Crystal record: La4Se3SAt4 (Cm)

La4Se3SAt4 was modelled from LaSAt (R-3m; itself a constructed crystal) by replacing 75% of the S by Se in an ordered pattern.

Method
The geometry is from r2SCAN+D3(BJ) (our DFT code, 620 eV cutoff) under symmetry constraints. Values from the hybrid HSE06+D3(BJ) (our DFT code) follow a separate relaxation.

Computing times, on virtual CPUs of a shared AMD EPYC server
Method | k-points | One run
r2SCAN+D3(BJ) (our DFT code) | 5×3×5 | 2.9 min on 2 CPUs
r2SCAN+rVV10+SOC (our DFT code) | 5×3×5 | 3.4 min on 8 CPUs
DD-RSH-CAM (VASP) | 3×2×3 | not given
HSE06+D3(BJ) (our DFT code) | 3×2×3 | 2.3 min on 4 CPUs
One run is the wall time to compute the 12-atom cell from scratch, at fixed geometry with those k-points, plus any analysis of its bands, orbitals and charges, which differs between methods. One run of DD-RSH-CAM (VASP) leaves out the run for its permittivity. Semilocal runs correct the energies, forces and stresses of HSE06+D3(BJ) (our DFT code) for a coarse k-mesh, and a single run's time leaves them out.

The formation energy's elemental references include the S8 molecule. Spin-orbit coupling splits the 6p bands of At by 2 eV or more, so the gaps, masses and densities of states of a method without it are rough. HSE06+D3(BJ) (our DFT code): In tests on layered crystals, this functional made a layer's own lattice about 1% too small, and put the layers about 3% too close. The HSE06+D3(BJ) k-mesh is coarse, which can put its gap about 0.05 eV off.

Structure
The crystal is monoclinic (Cm). Its primitive cell in POSCAR format:
La4Se3SAt4
1.0
2.4235 -4.1975 0
7.2815 4.204 0.0013
-2.4238 1.399 11.2825
S Se La At
1 3 4 4
Direct
0.2985 0.0997 0.597
0.7989 0.6 0.5977
0.7018 0.9002 0.4036
0.2015 0.4004 0.4029
0.1677 0.0564 0.3353
0.6645 0.5542 0.3289
0.8337 0.9515 0.6674
0.3343 0.4373 0.6685
0.0733 0.6933 0.1466
0.574 0.1892 0.1479
0.9271 0.307 0.8542
0.425 0.8109 0.85

Properties
Property | Method and value
Band gap (eV) | r2SCAN+D3(BJ) gives 2.48, HSE06+D3(BJ) gives 2.92
Formation energy (eV/atom) | r2SCAN+D3(BJ) gives −2.147, HSE06+D3(BJ) gives −2.118
Volume per atom (Å³) | r2SCAN+D3(BJ) gives 38.32, HSE06+D3(BJ) gives 36.06
Bulk modulus (GPa) | HSE06+D3(BJ) gives 29

In r2SCAN+D3(BJ) the gap is indirect; the valence edge is mainly Se p and At p; the conduction edge is mainly La d and La f.

Stability
At 0 K, r2SCAN+D3(BJ) finds no imaginary vibration at the zone centre. Its r2SCAN+D3(BJ) energy of mixing from LaSAt and LaSeAt in the R-3m structure is +5 meV/atom.